Relaxed structures from a DFT study of these cases:
- an N vacancy with added F near the interface of Al2O3 on GaN(0001)
- an N vacancy near the interface of Al2O3 on GaN(0001)

They can include metastable forms and reference structures, such as a clean host or a free molecule. Learned potentials proposed many of the starting structures, and made any amorphous part.

A periodic cell (Al52FGa75H4N74O79, charge +1, net moment 1 μB), relaxed in r2SCAN:
285
Lattice="11.4785 0 0 -0.4415 11.47 0 -0.3313 -0.3754 23.6772" pbc="T T T"
N 7.855 5.493 0.034
N 0.791 10.083 0.036
N 8.734 2.452 0.108
N 2.522 4.001 0.071
N 10.949 4.78 0.12
N 6.959 8.55 0.15
N 6.535 0.166 0.23
N 0.332 1.68 0.183
N 4.746 6.261 0.166
N 1.68 7.057 0.249
N 3.902 9.36 0.187
N 10.04 7.83 0.292
N 9.151 10.886 0.284
Ga 5.157 1.479 0.666
Ga 2.154 2.188 0.689
Ga 7.35 3.733 0.669
Ga 4.31 4.462 0.74
Ga 2.542 10.622 0.74
Ga 8.295 0.727 0.848
Ga 10.47 3 0.759
Ga 1.221 5.236 0.791
Ga 9.57 5.999 0.794
Ga 6.553 6.746 0.767
Ga 3.478 7.568 0.812
Ga 0.338 8.352 0.828
Ga 5.665 9.823 0.824
Ga 10.963 11.331 0.794
Ga 8.679 9.081 0.883
N 5.182 1.434 2.66
N 2.108 2.189 2.661
N 10.496 2.959 2.711
N 7.392 3.722 2.671
N 4.307 4.482 2.703
N 1.223 5.252 2.737
N 9.604 6.01 2.745
N 6.527 6.781 2.73
N 2.537 10.613 2.706
N 10.95 11.365 2.738
N 8.283 0.682 2.776
N 3.434 7.555 2.752
N 0.349 8.322 2.765
N 8.718 9.084 2.807
N 5.645 9.847 2.763
Ga 3.429 0.927 3.332
Ga 0.35 1.688 3.347
Ga 5.638 3.206 3.323
Ga 2.55 3.961 3.334
Ga 4.76 6.264 3.345
Ga 6.503 0.177 3.362
Ga 8.721 2.475 3.36
Ga 10.929 4.738 3.361
Ga 7.834 5.491 3.353
Ga 1.669 7.035 3.377
Ga 10.052 7.795 3.379
Ga 6.953 8.561 3.403
Ga 3.866 9.349 3.364
Ga 0.792 10.104 3.394
Ga 9.175 10.876 3.394
N 6.512 0.169 5.316
N 3.422 0.919 5.298
N 0.343 1.677 5.311
N 8.731 2.455 5.321
N 5.641 3.212 5.289
N 2.547 3.957 5.293
N 10.92 4.73 5.316
N 7.842 5.506 5.311
N 4.756 6.278 5.306
N 1.658 7.023 5.333
N 10.056 7.796 5.335
N 3.862 9.342 5.324
N 0.781 10.091 5.344
N 9.181 10.867 5.348
N 6.964 8.576 5.352
Ga 5.182 1.436 5.938
Ga 7.402 3.726 5.943
Ga 4.314 4.487 5.909
Ga 1.213 5.219 5.911
Ga 6.526 6.784 5.946
Ga 3.429 7.551 5.928
Ga 8.283 0.667 5.953
Ga 2.101 2.182 5.956
Ga 10.499 2.943 5.959
Ga 9.604 6.014 5.952
Ga 0.337 8.306 5.964
Ga 8.743 9.079 5.974
Ga 5.631 9.858 5.953
Ga 2.54 10.615 5.966
Ga 10.945 11.371 5.986
N 8.287 0.652 7.912
N 5.17 1.442 7.891
N 2.095 2.176 7.925
N 10.505 2.925 7.925
N 7.41 3.731 7.899
N 4.311 4.505 7.862
N 1.191 5.172 7.87
N 9.603 6.018 7.913
N 6.534 6.805 7.9
N 3.413 7.553 7.9
N 0.348 8.285 7.939
N 8.768 9.073 7.936
N 5.625 9.869 7.909
N 2.527 10.612 7.925
N -0.074 -0.119 7.95
Ga 6.505 0.197 8.545
Ga 8.727 2.436 8.529
Ga 5.631 3.226 8.493
Ga 2.572 3.955 8.503
Ga 10.883 4.722 8.536
Ga 7.84 5.519 8.548
Ga 4.762 6.291 8.479
Ga 1.649 6.954 8.455
Ga 6.975 8.608 8.511
Ga 3.855 9.35 8.523
Ga 3.421 0.917 8.571
Ga 0.344 1.654 8.608
Ga 10.073 7.776 8.596
Ga 0.791 10.056 8.605
Ga 9.19 10.869 8.573
N 5.625 3.267 10.424
N 4.783 6.331 10.418
N 6.486 0.276 10.499
N 3.396 0.933 10.533
N 8.734 2.454 10.47
N 2.606 3.991 10.477
N 10.845 4.74 10.52
N 7.824 5.534 10.52
N 6.981 8.669 10.453
N 3.864 9.416 10.474
N 9.215 10.889 10.527
N 0.343 1.646 10.614
N 10.086 7.758 10.571
N 0.804 10.026 10.584
Ga 1.181 5.157 10.939
Ga 7.389 3.718 11.044
Ga 10.46 2.921 11.14
Ga 4.377 4.561 11.074
Ga 6.549 6.864 11.089
Ga 8.746 9.126 11.111
Ga 5.661 9.966 11.07
Ga 8.279 0.682 11.178
Ga 5.138 1.539 11.17
Ga 2.121 2.216 11.19
Ga 3.727 7.694 11.175
Ga 2.537 10.635 11.22
Ga -0.082 -0.161 11.298
Ga 9.536 6.016 11.294
F 1.81 7.257 11.298
Ga 0.169 8.443 11.456
H 8.314 0.61 12.711
O 1.059 5.063 12.779
O 4.754 1.976 12.94
O 7.313 3.367 12.865
O 4.795 4.804 12.903
O 6.619 7.391 12.85
O 9.084 8.975 12.935
O 5.351 10.013 12.882
O 1.839 2.487 13.012
O 3.962 7.547 12.952
O 10.391 3.014 13.069
O 9.062 6.134 13.148
O -0.232 10.672 13.076
O 2.563 10.819 13.097
O 0.176 7.879 13.251
Al 5.609 3.324 13.746
Al 8.171 7.674 13.694
Al 0.509 3.608 13.78
Al 8.722 2.914 13.886
Al 4.074 6.071 13.942
Al 0.846 6.382 13.938
Al 5.354 8.412 13.854
Al 4.171 10.903 13.953
Al 10.551 9.217 14.155
Al 1.138 11.14 14.325
Al 2.868 2.41 14.485
O 8.648 1.339 14.745
O 2.449 6.198 14.724
O -0.265 5.226 14.825
Al 9.358 5.737 14.94
O 6.98 8.631 14.872
O 5.533 0.504 15.003
O 4.128 3.626 14.982
O 4.293 9.444 14.994
O 5.104 6.854 15.105
O 9.63 7.645 15.118
O 0.413 0.798 15.15
O 3.049 0.75 15.195
O 6.656 2.993 15.22
O 8.976 4.025 15.181
O 9.434 10.274 15.243
O 1.384 3.149 15.324
O 0.696 9.635 15.253
Al 10.144 0.535 15.375
Al 7.024 1.19 15.595
O 7.548 5.958 15.669
Al 7.958 9.657 15.972
Al 6.517 7.326 16.165
Al 7.458 4.234 16.29
Al 4.499 0.862 16.501
Al 2.457 6.526 16.475
Al 0.647 2.011 16.622
Al -0.112 5.117 16.638
O 7.24 11.109 16.566
Al 4.336 3.981 16.72
Al 4.094 9.188 16.684
O 10.336 1.51 16.819
O 0.757 6.606 16.806
O 2.623 8.238 16.828
Al 0.97 9.04 16.893
O 9.76 5.833 16.95
Al 9.608 7.614 17.054
O 7.963 8.284 17.106
O 6.147 1.466 17.207
O 3.807 2.385 17.269
O 5.916 4.538 17.363
O 3.207 5.228 17.395
O 5.342 8.078 17.37
O 10.749 8.912 17.441
O 0.077 3.609 17.498
O 3.983 10.782 17.469
O 8.505 3.836 17.767
Al 9.532 2.461 18.03
Al 7.128 0.382 18.088
O 1.514 1.395 18.098
O 1.544 9.84 18.466
Al 9.061 5.363 18.703
O 8.49 1.189 18.755
Al 3.304 2.327 18.967
O 9.683 7.211 18.999
Al 5.067 7.685 19.079
Al 10.274 9.334 19.121
Al 1.537 -0.021 19.188
Al 5.886 4.642 19.198
O 5.903 10.804 19.261
O -0.63 11.043 19.3
Al 0.318 3.483 19.374
O 2.144 3.681 19.356
O 10.708 4.967 19.443
Al 2.917 5.332 19.372
O 4.637 6.014 19.409
O 1.653 6.648 19.433
O 3.739 8.822 19.425
O 8.681 10.133 19.361
Al 4.09 10.662 19.374
O 10.561 2.216 19.48
O 3.387 0.607 19.596
Al 9.863 0.516 19.684
O 4.812 3.267 19.662
O 7.53 5.209 19.702
Al 1.934 8.451 19.654
Al -0.21 6.673 19.828
O 6.499 8.1 19.943
Al 7.112 9.694 19.871
O 0.101 8.507 20.081
O 1.577 -0.286 21.131
O 6.728 2.081 21.335
O 0.531 3.625 21.303
O 3.033 5.149 21.298
O 3.971 10.624 21.327
O 9.326 0.637 21.413
O 3.402 2.287 21.547
Al 5.237 2.935 21.549
O 5.797 4.771 21.523
O 2.032 8.643 21.472
O 8.956 3.856 21.576
Al 7.596 5.131 21.647
O 10.775 6.317 21.561
O 7.237 9.764 21.64
Al 3.156 0.459 21.676
O 8.016 6.92 21.726
O 4.824 7.642 21.737
O 10.021 9.266 21.742
Al 0.471 9.592 21.768
Al 8.34 2.134 21.899
Al 2.231 3.645 21.856
Al 10.602 4.515 21.915
Al 6.628 8.071 21.889
Al 4.471 5.896 21.983
Al 3.658 9.002 22.01
Al 9.621 7.528 22.145
Al 8.761 10.482 22.143
H -0.022 1.281 22.839
H 6.242 -0.24 22.886
H 1.347 6.71 22.906
N 3.088 0.506 23.648
N 5.258 2.859 23.643

A periodic cell (Al52FGa75H4N74O79, charge +2), relaxed in r2SCAN:
285
Lattice="11.4785 0 0 -0.4415 11.47 0 -0.3313 -0.3754 23.6772" pbc="T T T"
N 7.86 5.502 0.045
N 0.796 10.091 0.048
N 8.739 2.464 0.117
N 2.525 4.011 0.083
N 10.954 4.79 0.139
N 6.54 0.178 0.236
N 0.337 1.693 0.195
N 4.749 6.27 0.18
N 6.964 8.56 0.158
N 3.905 9.367 0.198
N 1.684 7.066 0.265
N 10.046 7.838 0.303
N 9.157 10.897 0.291
Ga 5.161 1.489 0.67
Ga 2.159 2.199 0.697
Ga 7.354 3.743 0.674
Ga 4.314 4.47 0.747
Ga 2.547 10.633 0.743
Ga 10.474 3.011 0.77
Ga 1.227 5.247 0.805
Ga 9.573 6.009 0.803
Ga 6.559 6.756 0.772
Ga 3.482 7.577 0.823
Ga 0.343 8.362 0.838
Ga 5.672 9.834 0.825
Ga 10.967 11.344 0.797
Ga 8.3 0.738 0.851
Ga 8.684 9.093 0.885
N 5.187 1.446 2.668
N 2.112 2.204 2.675
N 10.502 2.974 2.727
N 7.398 3.734 2.681
N 4.31 4.492 2.717
N 6.534 6.793 2.738
N 2.542 10.629 2.713
N 10.953 11.381 2.745
N 8.289 0.697 2.783
N 1.229 5.268 2.759
N 9.61 6.019 2.759
N 3.437 7.567 2.771
N 0.355 8.334 2.784
N 8.722 9.098 2.813
N 5.651 9.861 2.767
Ga 3.435 0.942 3.335
Ga 5.644 3.217 3.326
Ga 2.554 3.974 3.346
Ga 4.77 6.272 3.344
Ga 6.509 0.191 3.362
Ga 0.354 1.702 3.353
Ga 8.726 2.488 3.366
Ga 10.935 4.751 3.373
Ga 7.84 5.501 3.357
Ga 1.673 7.048 3.39
Ga 10.051 7.807 3.377
Ga 6.957 8.574 3.402
Ga 3.873 9.369 3.358
Ga 0.797 10.124 3.389
Ga 9.179 10.89 3.395
N 6.519 0.186 5.321
N 3.426 0.937 5.305
N 0.347 1.696 5.322
N 8.738 2.47 5.332
N 5.646 3.224 5.297
N 2.548 3.975 5.319
N 10.932 4.746 5.342
N 7.851 5.516 5.32
N 4.771 6.285 5.311
N 10.05 7.809 5.34
N 3.872 9.368 5.323
N 0.784 10.118 5.345
N 1.665 7.043 5.38
N 6.965 8.59 5.355
N 9.184 10.883 5.353
Ga 5.189 1.449 5.941
Ga 7.407 3.737 5.948
Ga 4.323 4.496 5.913
Ga 1.217 5.224 5.929
Ga 6.54 6.797 5.945
Ga 3.469 7.577 5.896
Ga 0.317 8.347 5.934
Ga 11.386 -0.077 5.986
Ga 8.287 0.683 5.958
Ga 2.105 2.192 5.965
Ga 10.502 2.957 5.97
Ga 9.607 6.026 5.959
Ga 8.739 9.097 5.972
Ga 5.641 9.879 5.952
Ga 2.546 10.635 5.962
N 8.292 0.668 7.921
N 5.174 1.451 7.897
N 2.096 2.198 7.939
N 10.518 2.951 7.944
N 7.416 3.74 7.909
N 4.318 4.513 7.87
N 9.609 6.028 7.924
N 6.544 6.816 7.902
N 3.45 7.579 7.895
N 0.332 8.322 7.936
N 8.767 9.089 7.936
N 5.632 9.885 7.911
N 2.529 10.627 7.925
N -0.074 -0.099 7.955
N 1.212 5.238 7.962
Ga 1.677 7.046 8.191
Ga 8.734 2.448 8.537
Ga 5.639 3.229 8.501
Ga 2.589 3.966 8.522
Ga 4.783 6.288 8.475
Ga 6.976 8.621 8.513
Ga 3.868 9.381 8.521
Ga 6.511 0.21 8.555
Ga 3.427 0.932 8.574
Ga 0.346 1.669 8.618
Ga 10.883 4.743 8.564
Ga 7.843 5.526 8.554
Ga 10.055 7.788 8.593
Ga 0.792 10.09 8.603
Ga 9.19 10.882 8.577
N 5.626 3.257 10.433
N 4.784 6.316 10.409
N 6.479 0.268 10.512
N 3.401 0.918 10.536
N 8.736 2.453 10.48
N 2.615 3.983 10.492
N 7.824 5.532 10.526
N 6.971 8.671 10.455
N 3.843 9.392 10.47
N 9.213 10.888 10.531
N 0.344 1.641 10.625
N 10.857 4.75 10.552
N 10.07 7.755 10.56
N 0.806 10.01 10.577
F 1.715 6.984 10.705
Ga 1.167 5.019 11.047
Ga 7.39 3.715 11.053
Ga 4.39 4.552 11.09
Ga 6.547 6.864 11.086
Ga 8.733 9.129 11.114
Ga 5.648 9.96 11.088
Ga 8.274 0.678 11.189
Ga 5.137 1.532 11.188
Ga 2.129 2.186 11.201
Ga 10.454 2.907 11.163
Ga 3.724 7.667 11.151
Ga 2.535 10.621 11.225
Ga -0.088 -0.17 11.305
Ga 9.526 6.024 11.313
Ga 0.139 8.443 11.431
H 8.309 0.595 12.72
O 1.123 5.045 12.849
O 6.573 7.399 12.843
O 7.313 3.356 12.869
O 4.804 4.805 12.909
O 3.853 7.512 12.931
O 9.082 8.944 12.929
O 5.29 10.006 12.887
O 4.725 1.986 12.956
O 1.839 2.469 13.015
O 10.4 3.016 13.085
O -0.243 10.635 13.069
O 2.536 10.807 13.088
O 9.041 6.134 13.154
O 0.248 7.829 13.18
Al 8.132 7.667 13.695
Al 5.615 3.325 13.761
Al 0.521 3.581 13.825
Al 8.72 2.916 13.904
Al 5.302 8.414 13.86
Al 4.054 6.05 13.953
Al 0.864 6.372 13.99
Al 4.126 10.927 13.988
Al 10.535 9.197 14.165
Al 1.125 11.104 14.32
Al 2.905 2.381 14.467
O 8.663 1.338 14.749
O -0.259 5.213 14.845
O 2.456 6.184 14.775
Al 9.358 5.745 14.95
O 6.967 8.642 14.863
O 5.559 0.499 15.007
O 4.137 3.63 14.985
O 4.256 9.446 15.004
O 5.094 6.88 15.074
O 9.66 7.649 15.109
O 3.095 0.707 15.165
O 0.427 0.767 15.16
O 6.671 2.992 15.223
O 8.978 4.034 15.188
O 0.684 9.588 15.237
O 9.427 10.271 15.232
O 1.419 3.109 15.332
Al 10.152 0.528 15.387
Al 7.043 1.189 15.606
O 7.539 5.969 15.644
Al 7.95 9.662 15.969
Al 6.509 7.333 16.158
Al 7.46 4.243 16.294
Al 4.528 0.857 16.515
Al 2.451 6.524 16.518
Al 0.663 2.007 16.636
O 7.256 11.117 16.578
Al 4.334 3.977 16.729
Al -0.125 5.13 16.666
Al 4.086 9.189 16.701
O 10.35 1.519 16.819
O 0.74 6.629 16.808
O 2.62 8.237 16.848
O 9.743 5.845 16.946
Al 0.961 9.025 16.899
Al 9.607 7.626 17.068
O 7.959 8.281 17.09
O 6.163 1.471 17.215
O 3.813 2.375 17.264
O 5.917 4.548 17.359
O 3.205 5.218 17.415
O 5.337 8.071 17.368
O 10.738 8.932 17.445
O 0.097 3.615 17.497
O 3.996 10.785 17.481
O 8.51 3.844 17.769
Al 9.54 2.469 18.033
Al 7.141 0.388 18.101
O 1.533 1.395 18.106
O 1.542 9.84 18.466
Al 9.058 5.371 18.712
O 8.503 1.199 18.762
Al 3.298 2.323 18.963
O 9.683 7.217 18.998
Al 5.072 7.69 19.085
Al 10.281 9.35 19.13
Al 1.547 -0.022 19.197
Al 5.887 4.648 19.2
O 5.913 10.813 19.273
O -0.623 11.056 19.31
Al 0.322 3.496 19.384
O 2.147 3.68 19.371
O 10.716 4.98 19.426
Al 2.925 5.33 19.391
O 4.642 6.02 19.416
O 1.66 6.651 19.433
O 3.745 8.829 19.43
O 8.686 10.143 19.368
Al 4.101 10.668 19.391
O 10.571 2.228 19.482
O 3.395 0.61 19.607
Al 9.873 0.53 19.695
O 4.809 3.274 19.66
O 7.53 5.214 19.708
Al 1.94 8.455 19.658
Al -0.208 6.681 19.832
O 6.504 8.108 19.947
Al 7.119 9.702 19.882
O 0.103 8.51 20.084
O 1.585 -0.284 21.14
O 6.732 2.091 21.343
O 0.531 3.64 21.312
O 3.037 5.156 21.31
O 3.978 10.628 21.339
O 9.333 0.648 21.422
O 5.799 4.777 21.533
O 2.036 8.645 21.478
O 3.408 2.295 21.56
Al 5.238 2.943 21.551
O 8.963 3.866 21.585
O 10.775 6.321 21.564
Al 3.162 0.466 21.683
Al 7.598 5.138 21.653
O 8.02 6.926 21.734
O 4.829 7.648 21.747
O 7.245 9.769 21.65
O 10.029 9.273 21.751
Al 0.477 9.597 21.776
Al 8.344 2.144 21.906
Al 2.233 3.652 21.863
Al 10.606 4.523 21.935
Al 6.632 8.078 21.895
Al 4.476 5.903 21.994
Al 3.661 9.006 22.018
Al 8.768 10.491 22.149
Al 9.626 7.535 22.152
H 6.246 -0.228 22.892
H -0.019 1.297 22.85
H 1.352 6.718 22.922
N 3.092 0.517 23.658
N 5.263 2.87 23.655

A periodic cell (Al52FGa75H4N74O79, charge +2), relaxed in r2SCAN:
285
Lattice="11.4785 0 0 -0.4415 11.47 0 -0.3313 -0.3754 23.6772" pbc="T T T"
N 7.862 5.5 0.037
N 0.797 10.091 0.037
N 8.738 2.459 0.106
N 2.526 4.003 0.091
N 10.954 4.79 0.128
N 6.54 0.173 0.232
N 0.337 1.69 0.19
N 4.754 6.267 0.166
N 6.965 8.556 0.151
N 3.907 9.365 0.196
N 1.686 7.062 0.256
N 10.049 7.836 0.283
N 9.159 10.89 0.284
Ga 5.163 1.487 0.669
Ga 2.16 2.191 0.698
Ga 7.355 3.739 0.667
Ga 4.318 4.467 0.742
Ga 2.547 10.629 0.739
Ga 8.3 0.734 0.843
Ga 10.472 3.009 0.758
Ga 1.225 5.242 0.799
Ga 9.574 6.008 0.792
Ga 6.559 6.753 0.765
Ga 3.484 7.571 0.812
Ga 0.344 8.36 0.825
Ga 5.674 9.83 0.822
Ga 10.967 11.34 0.791
Ga 8.686 9.085 0.875
N 5.183 1.442 2.668
N 2.109 2.199 2.675
N 10.495 2.971 2.718
N 7.393 3.73 2.677
N 4.307 4.489 2.714
N 9.605 6.017 2.749
N 6.529 6.79 2.733
N 2.538 10.624 2.711
N 10.948 11.377 2.74
N 8.282 0.693 2.776
N 1.224 5.264 2.752
N 3.434 7.563 2.763
N 0.35 8.332 2.773
N 8.717 9.094 2.805
N 5.646 9.857 2.764
Ga 3.431 0.937 3.334
Ga 0.348 1.7 3.346
Ga 5.64 3.214 3.324
Ga 2.55 3.971 3.341
Ga 4.765 6.269 3.34
Ga 6.504 0.187 3.361
Ga 8.72 2.484 3.361
Ga 10.929 4.747 3.364
Ga 7.835 5.497 3.35
Ga 1.668 7.045 3.38
Ga 10.046 7.804 3.369
Ga 6.951 8.57 3.397
Ga 3.868 9.363 3.355
Ga 0.792 10.12 3.385
Ga 9.172 10.887 3.386
N 6.507 0.18 5.322
N 3.418 0.933 5.306
N 0.339 1.695 5.315
N 8.726 2.464 5.329
N 5.637 3.22 5.298
N 2.541 3.972 5.316
N 10.922 4.742 5.332
N 7.839 5.512 5.315
N 4.759 6.283 5.309
N 10.039 7.806 5.332
N 3.86 9.361 5.322
N 0.775 10.116 5.342
N 9.17 10.882 5.346
N 1.654 7.04 5.365
N 6.952 8.588 5.352
Ga 5.179 1.445 5.943
Ga 7.397 3.733 5.947
Ga 4.315 4.493 5.912
Ga 1.207 5.224 5.922
Ga 9.596 6.021 5.948
Ga 6.529 6.794 5.94
Ga 3.451 7.571 5.896
Ga 0.309 8.341 5.926
Ga 11.372 -0.077 5.973
Ga 8.272 0.679 5.958
Ga 2.096 2.191 5.96
Ga 10.491 2.954 5.961
Ga 8.727 9.095 5.961
Ga 5.626 9.874 5.956
Ga 2.538 10.631 5.961
N -0.098 -0.093 7.94
N 8.265 0.662 7.926
N 5.159 1.447 7.904
N 2.086 2.197 7.938
N 10.502 2.947 7.934
N 7.402 3.736 7.911
N 4.311 4.511 7.873
N 1.196 5.231 7.944
N 9.593 6.021 7.914
N 6.531 6.814 7.899
N 3.426 7.569 7.892
N 0.315 8.322 7.923
N 8.745 9.089 7.924
N 5.607 9.88 7.924
N 2.522 10.626 7.93
Ga 1.65 7.038 8.221
Ga 8.723 2.442 8.536
Ga 5.627 3.223 8.505
Ga 2.576 3.97 8.514
Ga 4.771 6.292 8.472
Ga 6.959 8.618 8.51
Ga 3.844 9.361 8.53
Ga 6.486 0.204 8.573
Ga 3.414 0.934 8.581
Ga 0.332 1.671 8.608
Ga 10.872 4.737 8.551
Ga 7.828 5.523 8.552
Ga 10.033 7.787 8.566
Ga 0.77 10.098 8.572
Ga 9.171 10.879 8.569
N 5.616 3.244 10.442
N 4.775 6.327 10.413
N 6.435 0.252 10.549
N 8.727 2.438 10.48
N 2.612 3.993 10.484
N 10.842 4.74 10.538
N 7.806 5.53 10.528
F 1.631 6.975 10.488
N 10.032 7.754 10.53
N 6.948 8.669 10.453
N 3.797 9.339 10.5
N 0.778 10.046 10.536
N 9.188 10.882 10.524
N 3.382 0.923 10.556
N 0.333 1.649 10.614
Ga 7.386 3.708 11.045
Ga 1.146 4.996 11.046
Ga 4.391 4.56 11.088
Ga 6.529 6.865 11.092
Ga 3.617 7.595 11.144
Ga 8.705 9.125 11.113
Ga 5.606 9.925 11.093
Ga 8.25 0.667 11.192
Ga 5.101 1.544 11.223
Ga 2.106 2.205 11.211
Ga 10.448 2.907 11.168
Ga 2.504 10.615 11.207
Ga -0.116 -0.149 11.287
Ga 9.523 6.017 11.301
Ga 0.091 8.485 11.341
H 8.307 0.563 12.723
O 1.122 5.176 12.841
O 3.188 7.055 12.826
O 6.537 7.446 12.845
O 7.341 3.293 12.858
O 4.952 4.843 12.858
O 9.079 8.904 12.921
O 5.194 9.924 12.892
O 4.65 2.082 13.011
O 1.84 2.593 13.004
O 10.432 3.046 13.073
O 9.029 6.109 13.128
O 0.347 7.952 13.084
O -0.282 10.673 13.05
O 2.5 10.792 13.07
Al 1.535 6.736 13.568
Al 5.687 3.37 13.726
Al 8.141 7.62 13.716
Al 8.783 2.894 13.863
Al 0.525 3.752 13.908
Al 5.42 8.471 13.972
Al 4.057 10.908 14.023
Al 4.056 5.803 14.102
Al 10.541 9.177 14.136
Al 1.092 11.122 14.27
Al 2.955 2.438 14.407
O 8.674 1.34 14.741
O 4.109 3.925 14.939
O -0.299 5.058 14.907
Al 9.438 5.697 14.901
O 2.456 6.138 14.943
O 6.998 8.66 14.891
O 5.601 0.44 14.973
O 5.092 6.927 14.967
O 4.203 9.406 15.014
O 3.156 0.726 15.101
O 0.438 0.779 15.137
O 8.898 4.016 15.148
O 9.687 7.628 15.085
O 6.577 2.987 15.25
O 0.699 9.613 15.214
O 9.447 10.255 15.212
Al 10.162 0.511 15.372
O 1.491 3.099 15.354
Al 7.053 1.181 15.592
O 7.513 5.974 15.571
Al 8.001 9.652 16.006
Al 6.522 7.313 16.167
Al 7.458 4.249 16.272
Al 4.557 0.842 16.485
Al 0.682 1.988 16.608
O 7.299 11.115 16.579
Al 4.348 4.036 16.733
Al -0.185 5.05 16.668
Al 2.31 6.477 16.653
Al 4.027 9.14 16.722
O 10.373 1.44 16.832
O 9.677 5.807 16.93
O 2.528 8.215 16.867
Al 0.95 9.143 16.906
O 0.651 6.49 17.08
Al 9.65 7.588 17.052
O 7.982 8.245 17.089
O 6.168 1.435 17.202
O 3.845 2.4 17.174
O 5.308 8.02 17.345
O 5.932 4.602 17.358
O 10.738 8.95 17.422
O 3.982 10.767 17.45
O 0.013 3.53 17.509
O 3.223 5.226 17.485
O 8.505 3.806 17.755
Al 9.604 2.47 18.015
Al 7.175 0.39 18.098
O 1.584 1.383 18.07
O 1.558 9.878 18.472
Al 9.053 5.349 18.692
O 8.523 1.213 18.759
Al 3.276 2.313 18.876
O 9.71 7.215 18.974
Al 5.076 7.679 19.085
Al 10.277 9.329 19.123
Al 1.549 -0.005 19.211
Al 5.894 4.649 19.206
O 8.685 10.138 19.348
O 5.918 10.812 19.251
O -0.616 11.041 19.309
Al 0.32 3.483 19.4
O 2.136 3.658 19.352
O 10.709 4.958 19.423
Al 2.949 5.3 19.42
O 3.753 8.833 19.39
Al 4.106 10.676 19.369
O 10.598 2.197 19.503
O 4.661 6.02 19.46
O 1.714 6.643 19.497
O 3.414 0.627 19.591
O 4.788 3.281 19.622
Al 9.878 0.521 19.689
O 7.54 5.207 19.702
Al 1.952 8.453 19.651
Al -0.174 6.662 19.783
O 6.51 8.109 19.933
Al 7.12 9.704 19.875
O 0.123 8.502 20.054
O 1.593 -0.265 21.135
O 6.728 2.086 21.326
O 0.542 3.639 21.317
O 3.057 5.118 21.32
O 3.985 10.628 21.323
O 9.328 0.637 21.416
Al 5.232 2.936 21.535
O 5.81 4.761 21.521
O 10.788 6.319 21.536
O 2.046 8.669 21.468
O 3.425 2.289 21.577
O 8.966 3.859 21.58
Al 7.607 5.131 21.645
O 7.249 9.765 21.642
Al 3.177 0.47 21.679
O 8.025 6.923 21.723
O 4.833 7.652 21.738
O 10.038 9.27 21.727
Al 0.484 9.605 21.762
Al 8.342 2.136 21.891
Al 2.24 3.631 21.878
Al 10.61 4.527 21.921
Al 6.638 8.075 21.887
Al 4.489 5.898 21.976
Al 3.669 9.013 22.02
Al 9.639 7.527 22.128
Al 8.774 10.484 22.142
H -0.015 1.293 22.846
H 6.244 -0.231 22.888
H 1.35 6.71 22.912
N 3.096 0.511 23.657
N 5.266 2.866 23.654
